Relaxed structures from a DFT study of BCl3 adsorbed on bare TiN(100)

They can include metastable forms and reference structures, such as a clean host or a free molecule. Learned potentials proposed many of the starting structures, and made any amorphous part.

A slab (1 B, 3 Cl, 52 N and 52 Ti atoms), relaxed in rev-vdW-DF2 with the first 52 atoms held:
108
Lattice="10.7851 0 0 0 10.7851 0 0 0 27.0378" pbc="T T F"
N 0 0 5.007
Ti 2.074 0.415 5.007
N 4.148 0.829 5.007
Ti 6.222 1.245 5.007
N 8.297 1.659 5.007
Ti 10.37 2.074 5.007
N 1.659 2.489 5.007
Ti 3.733 2.904 5.007
N 5.807 3.319 5.007
Ti 7.881 3.733 5.007
N 9.955 4.148 5.007
Ti 1.245 4.563 5.007
N 3.319 4.978 5.007
Ti 5.393 5.393 5.007
N 7.466 5.807 5.007
Ti 9.54 6.222 5.007
N 0.829 6.637 5.007
Ti 2.904 7.052 5.007
N 4.978 7.466 5.007
Ti 7.052 7.881 5.007
N 9.126 8.297 5.007
Ti 0.415 8.711 5.007
N 2.489 9.126 5.007
Ti 4.563 9.54 5.007
N 6.637 9.955 5.007
Ti 8.711 10.37 5.007
Ti 0 0 7.122
N 2.074 0.415 7.122
Ti 4.148 0.829 7.122
N 6.222 1.245 7.122
Ti 8.297 1.659 7.122
N 10.37 2.074 7.122
Ti 1.659 2.489 7.122
N 3.733 2.904 7.122
Ti 5.807 3.319 7.122
N 7.881 3.733 7.122
Ti 9.955 4.148 7.122
N 1.245 4.563 7.122
Ti 3.319 4.978 7.122
N 5.393 5.393 7.122
Ti 7.466 5.807 7.122
N 9.54 6.222 7.122
Ti 0.829 6.637 7.122
N 2.904 7.052 7.122
Ti 4.978 7.466 7.122
N 7.052 7.881 7.122
Ti 9.126 8.297 7.122
N 0.415 8.711 7.122
Ti 2.489 9.126 7.122
N 4.563 9.54 7.122
Ti 6.637 9.955 7.122
N 8.711 10.37 7.122
Ti 2.071 0.434 9.238
Ti 6.219 1.236 9.219
N 8.299 1.659 9.245
Ti 10.382 2.085 9.23
Ti 3.712 2.916 9.243
N 5.809 3.317 9.248
Ti 7.893 3.732 9.23
N 3.319 4.975 9.248
Ti 5.373 5.391 9.227
N 7.466 5.808 9.245
Ti 9.563 6.221 9.229
Ti 2.892 7.029 9.243
N 4.974 7.466 9.246
Ti 7.053 7.89 9.219
N 9.126 8.295 9.245
Ti 0.416 8.692 9.238
Ti 4.568 9.539 9.22
N 6.635 9.956 9.245
Ti 8.703 10.37 9.22
N 0 10.78 9.248
N 4.144 0.833 9.251
N 1.656 2.494 9.267
N 9.962 4.152 9.256
Ti 1.258 4.566 9.252
N 0.834 6.632 9.267
N 2.488 9.127 9.252
Ti 4.159 0.833 11.241
Ti 8.3 1.646 11.233
Ti 5.834 3.305 11.237
Ti 7.45 5.815 11.231
Ti 4.978 7.487 11.235
Ti 9.105 8.294 11.235
Ti 2.498 9.146 11.243
Ti 6.634 9.957 11.24
Ti 10.774 10.76 11.238
N 10.349 2.064 11.342
Ti 1.654 2.385 11.308
Ti 9.866 4.139 11.254
Ti 3.443 4.992 11.299
N 9.521 6.223 11.341
Ti 0.805 6.736 11.31
N 2.074 0.402 11.407
N 6.223 1.237 11.385
N 3.748 2.888 11.361
N 7.882 3.73 11.399
N 5.419 5.401 11.374
N 2.909 7.071 11.361
N 7.051 7.889 11.385
N 0.402 8.722 11.406
N 4.569 9.541 11.386
N 8.701 10.37 11.384
N 1.27 4.567 11.654
B 1.445 4.605 13.118
Cl 3.281 4.961 13.792
Cl 1.059 2.923 13.938
Cl 0.465 6.036 13.926

A slab (1 B, 3 Cl, 52 N and 52 Ti atoms), relaxed in vdW-DF2 with the first 52 atoms held:
108
Lattice="11.0371 0 0 0 11.0371 0 0 0 27.6696" pbc="T T F"
N 0 0 5.124
Ti 2.122 0.424 5.124
N 4.245 0.849 5.124
Ti 6.367 1.274 5.124
N 8.491 1.698 5.124
Ti 10.613 2.122 5.124
N 1.698 2.547 5.124
Ti 3.821 2.972 5.124
N 5.943 3.396 5.124
Ti 8.065 3.821 5.124
N 10.188 4.245 5.124
Ti 1.274 4.67 5.124
N 3.396 5.094 5.124
Ti 5.519 5.519 5.124
N 7.641 5.943 5.124
Ti 9.763 6.367 5.124
N 0.849 6.792 5.124
Ti 2.972 7.217 5.124
N 5.094 7.641 5.124
Ti 7.217 8.065 5.124
N 9.339 8.491 5.124
Ti 0.424 8.915 5.124
N 2.547 9.339 5.124
Ti 4.67 9.763 5.124
N 6.792 10.188 5.124
Ti 8.915 10.613 5.124
Ti 0 0 7.288
N 2.122 0.424 7.288
Ti 4.245 0.849 7.288
N 6.367 1.274 7.288
Ti 8.491 1.698 7.288
N 10.613 2.122 7.288
Ti 1.698 2.547 7.288
N 3.821 2.972 7.288
Ti 5.943 3.396 7.288
N 8.065 3.821 7.288
Ti 10.188 4.245 7.288
N 1.274 4.67 7.288
Ti 3.396 5.094 7.288
N 5.519 5.519 7.288
Ti 7.641 5.943 7.288
N 9.763 6.367 7.288
Ti 0.849 6.792 7.288
N 2.972 7.217 7.288
Ti 5.094 7.641 7.288
N 7.217 8.065 7.288
Ti 9.339 8.491 7.288
N 0.424 8.915 7.288
Ti 2.547 9.339 7.288
N 4.67 9.763 7.288
Ti 6.792 10.188 7.288
N 8.915 10.613 7.288
Ti 6.364 1.264 9.433
Ti 8.077 3.818 9.444
Ti 1.289 4.673 9.412
Ti 5.493 5.516 9.443
Ti 7.217 8.075 9.433
Ti 4.675 9.762 9.434
Ti 8.906 10.612 9.434
Ti 2.119 0.448 9.455
N 4.241 0.854 9.477
N 8.494 1.698 9.47
Ti 10.63 2.138 9.455
N 1.694 2.558 9.501
Ti 3.792 2.991 9.472
N 5.946 3.394 9.473
N 10.199 4.249 9.488
N 3.39 5.09 9.492
N 7.639 5.943 9.47
Ti 9.793 6.366 9.454
N 0.855 6.782 9.502
Ti 2.955 7.184 9.473
N 5.089 7.641 9.472
N 9.339 8.488 9.47
Ti 0.427 8.893 9.455
N 2.547 9.341 9.479
N 6.79 10.188 9.469
N 0 11.031 9.474
Ti 4.265 0.858 11.509
Ti 8.501 1.675 11.501
Ti 5.986 3.373 11.505
Ti 10.071 4.24 11.526
Ti 7.613 5.957 11.496
Ti 5.092 7.674 11.504
Ti 9.308 8.484 11.503
Ti 2.563 9.372 11.511
Ti 6.79 10.192 11.509
Ti 11.021 10.998 11.506
N 6.371 1.265 11.639
N 10.591 2.112 11.601
Ti 1.682 2.42 11.592
N 3.841 2.954 11.614
Ti 3.555 5.103 11.611
N 5.545 5.527 11.63
N 9.743 6.369 11.599
Ti 0.827 6.914 11.592
N 2.979 7.242 11.615
N 7.215 8.075 11.639
N 4.677 9.767 11.641
N 8.904 10.61 11.639
N 2.123 0.416 11.667
N 8.07 3.817 11.656
N 0.413 8.922 11.666
N 1.29 4.671 12.001
B 1.416 4.699 13.441
Cl 3.402 5.088 14.135
Cl 1.099 3.008 14.31
Cl 0.488 6.151 14.302

A slab (52 N and 52 Ti atoms), relaxed in vdW-DF2 with the first 52 atoms held:
104
Lattice="11.0371 0 0 0 11.0371 0 0 0 27.6696" pbc="T T F"
N 0 0 5.124
Ti 2.122 0.424 5.124
N 4.245 0.849 5.124
Ti 6.367 1.274 5.124
N 8.491 1.698 5.124
Ti 10.613 2.122 5.124
N 1.698 2.547 5.124
Ti 3.821 2.972 5.124
N 5.943 3.396 5.124
Ti 8.065 3.821 5.124
N 10.188 4.245 5.124
Ti 1.274 4.67 5.124
N 3.396 5.094 5.124
Ti 5.519 5.519 5.124
N 7.641 5.943 5.124
Ti 9.763 6.367 5.124
N 0.849 6.792 5.124
Ti 2.972 7.217 5.124
N 5.094 7.641 5.124
Ti 7.217 8.065 5.124
N 9.339 8.491 5.124
Ti 0.424 8.915 5.124
N 2.547 9.339 5.124
Ti 4.67 9.763 5.124
N 6.792 10.188 5.124
Ti 8.915 10.613 5.124
Ti 0 0 7.288
N 2.122 0.424 7.288
Ti 4.245 0.849 7.288
N 6.367 1.274 7.288
Ti 8.491 1.698 7.288
N 10.613 2.122 7.288
Ti 1.698 2.547 7.288
N 3.821 2.972 7.288
Ti 5.943 3.396 7.288
N 8.065 3.821 7.288
Ti 10.188 4.245 7.288
N 1.274 4.67 7.288
Ti 3.396 5.094 7.288
N 5.519 5.519 7.288
Ti 7.641 5.943 7.288
N 9.763 6.367 7.288
Ti 0.849 6.792 7.288
N 2.972 7.217 7.288
Ti 5.094 7.641 7.288
N 7.217 8.065 7.288
Ti 9.339 8.491 7.288
N 0.424 8.915 7.288
Ti 2.547 9.339 7.288
N 4.67 9.763 7.288
Ti 6.792 10.188 7.288
N 8.915 10.613 7.288
Ti 2.122 0.424 9.449
Ti 6.367 1.273 9.449
Ti 10.613 2.123 9.449
Ti 3.82 2.972 9.45
Ti 8.065 3.82 9.449
Ti 1.274 4.67 9.449
Ti 5.519 5.519 9.449
Ti 9.764 6.367 9.449
Ti 2.971 7.216 9.449
Ti 7.217 8.066 9.449
Ti 0.424 8.915 9.449
Ti 4.67 9.764 9.449
Ti 8.914 10.613 9.45
N 0 0 9.481
N 4.245 0.849 9.48
N 8.49 1.698 9.481
N 1.698 2.547 9.479
N 5.943 3.396 9.481
N 10.187 4.245 9.48
N 3.397 5.094 9.479
N 7.641 5.943 9.481
N 0.849 6.793 9.479
N 5.094 7.641 9.481
N 9.339 8.49 9.48
N 2.547 9.339 9.481
N 6.792 10.188 9.48
Ti 0.001 -0.001 11.516
Ti 4.244 0.849 11.516
Ti 8.49 1.699 11.516
Ti 1.697 2.547 11.515
Ti 5.943 3.396 11.516
Ti 10.188 4.246 11.516
Ti 3.396 5.094 11.515
Ti 7.641 5.942 11.516
Ti 0.849 6.792 11.515
Ti 5.094 7.641 11.516
Ti 9.339 8.49 11.516
Ti 2.547 9.339 11.516
Ti 6.792 10.188 11.516
N 2.123 0.425 11.653
N 6.367 1.273 11.652
N 10.613 2.123 11.653
N 3.821 2.972 11.653
N 8.066 3.82 11.653
N 1.273 4.669 11.653
N 5.518 5.519 11.653
N 9.763 6.367 11.653
N 2.971 7.217 11.653
N 7.217 8.066 11.652
N 0.424 8.915 11.653
N 4.67 9.763 11.652
N 8.914 10.613 11.652
